Relaxed crystal structures

UAl2 (Fd-3m), relaxed in r2SCAN:
{"group": "Fd-3m", "origin": 2, "cell": {"a": 7.791}, "sites": [["U", "8a", 0.125, 0.125, 0.125], ["Al", "16d", 0.5, 0.5, 0.5]]}

UAl4 (Imma), relaxed in r2SCAN:
{"group": "Imma", "cell": {"a": 4.419, "b": 6.219, "c": 13.836}, "sites": [["U", "4e", 0, 0.25, 0.1083], ["Al", "4e", 0, 0.25, 0.8845], ["Al", "4b", 0, 0, 0.5], ["Al", "8h", 0, 0.971, 0.3012]]}

URuAl (P-62m), relaxed in r2SCAN:
{"group": "P-62m", "cell": {"a": 6.782, "c": 4.157}, "sites": [["U", "3g", 0.5731, 0, 0.5], ["Al", "3f", 0.2313, 0, 0], ["Ru", "2c", "1/3", "2/3", 0], ["Ru", "1b", 0, 0, 0.5]]}

URuAl (P-62m), no spin, relaxed in r2SCAN:
{"group": "P-62m", "cell": {"a": 6.785, "c": 4.049}, "sites": [["U", "3g", 0.5768, 0, 0.5], ["Al", "3f", 0.2346, 0, 0], ["Ru", "2c", "1/3", "2/3", 0], ["Ru", "1b", 0, 0, 0.5]]}

URuAl (P-62m), relaxed in PBE:
{"group": "P-62m", "cell": {"a": 6.739, "c": 4.186}, "sites": [["U", "3g", 0.5748, 0, 0.5], ["Al", "3f", 0.2335, 0, 0], ["Ru", "2c", "1/3", "2/3", 0], ["Ru", "1b", 0, 0, 0.5]]}

UAl4 (Cmmm), relaxed in r2SCAN:
{"group": "Cmmm", "cell": {"a": 4.253, "b": 20.638, "c": 4.293}, "sites": [["U", "4j", 0, 0.1034, 0.5], ["Al", "2a", 0, 0, 0], ["Al", "2c", 0.5, 0, 0.5], ["Al", "4i", 0, 0.3966, 0], ["Al", "4i", 0, 0.2034, 0], ["Al", "4j", 0, 0.2912, 0.5]]}

UAl2Si2 (Cmmm), relaxed in r2SCAN:
{"group": "Cmmm", "cell": {"a": 4.085, "b": 20.965, "c": 4.035}, "sites": [["U", "4j", 0, 0.0941, 0.5], ["Si", "2a", 0, 0, 0], ["Si", "2c", 0.5, 0, 0.5], ["Si", "4i", 0, 0.3954, 0], ["Al", "4i", 0, 0.2034, 0], ["Al", "4j", 0, 0.2964, 0.5]]}

UAl3Si (Cmmm), relaxed in r2SCAN:
{"group": "Cmmm", "cell": {"a": 4.097, "b": 21.521, "c": 4.081}, "sites": [["U", "4j", 0, 0.1008, 0.5], ["Al", "2a", 0, 0, 0], ["Al", "2c", 0.5, 0, 0.5], ["Si", "4i", 0, 0.4035, 0], ["Al", "4i", 0, 0.2045, 0], ["Al", "4j", 0, 0.2952, 0.5]]}

UAl3Si (Cmmm), relaxed in r2SCAN:
{"group": "Cmmm", "cell": {"a": 4.21, "b": 20.161, "c": 4.244}, "sites": [["U", "4j", 0, 0.0951, 0.5], ["Si", "2a", 0, 0, 0], ["Si", "2c", 0.5, 0, 0.5], ["Al", "4i", 0, 0.3951, 0], ["Al", "4i", 0, 0.2029, 0], ["Al", "4j", 0, 0.2936, 0.5]]}

U2OsAl3 (P63/mmc), relaxed in r2SCAN:
{"group": "P6_3/mmc", "cell": {"a": 5.438, "c": 8.829}, "sites": [["U", "4f", "1/3", "2/3", 0.0486], ["Os", "2a", 0, 0, 0], ["Al", "6h", 0.8377, 0.6754, 0.25]]}

UAl2 (P63/mmc), relaxed in r2SCAN:
{"group": "P6_3/mmc", "cell": {"a": 5.62, "c": 8.562}, "sites": [["U", "4f", "1/3", "2/3", 0.0907], ["Al", "2a", 0, 0, 0], ["Al", "6h", 0.8262, 0.6524, 0.25]]}

UAl2Si2 (Cmmm), relaxed in r2SCAN:
{"group": "Cmmm", "cell": {"a": 4.297, "b": 18.751, "c": 4.381}, "sites": [["U", "4j", 0, 0.1145, 0.5], ["Al", "2a", 0, 0, 0], ["Al", "2c", 0.5, 0, 0.5], ["Al", "4i", 0, 0.3875, 0], ["Si", "4i", 0, 0.2104, 0], ["Si", "4j", 0, 0.2796, 0.5]]}

UAl3Si (P2/m), relaxed in r2SCAN:
{"group": "P2/m", "cell": {"a": 4.344, "b": 4.241, "c": 10.158, "beta": 102.02}, "sites": [["U", "2m", 0.3965, 0, 0.7835], ["Al", "1a", 0, 0, 0], ["Al", "1e", 0.5, 0.5, 0], ["Al", "2m", 0.2108, 0, 0.4255], ["Al", "2n", 0.0989, 0.5, 0.2083], ["Si", "2n", 0.3625, 0.5, 0.5935]]}

UMgAl3 (Cmmm), relaxed in r2SCAN:
{"group": "Cmmm", "cell": {"a": 4.333, "b": 21.551, "c": 4.333}, "sites": [["U", "4j", 0, 0.0978, 0.5], ["Al", "2a", 0, 0, 0], ["Al", "2c", 0.5, 0, 0.5], ["Al", "4i", 0, 0.3998, 0], ["Al", "4i", 0, 0.1988, 0], ["Mg", "4j", 0, 0.2945, 0.5]]}

UAl2Si2 (P-3m1), relaxed in r2SCAN:
{"group": "P-3m1", "cell": {"a": 4.156, "c": 6.731}, "sites": [["U", "1a", 0, 0, 0], ["Al", "2d", "1/3", "2/3", 0.6387], ["Si", "2d", "1/3", "2/3", 0.2622]]}
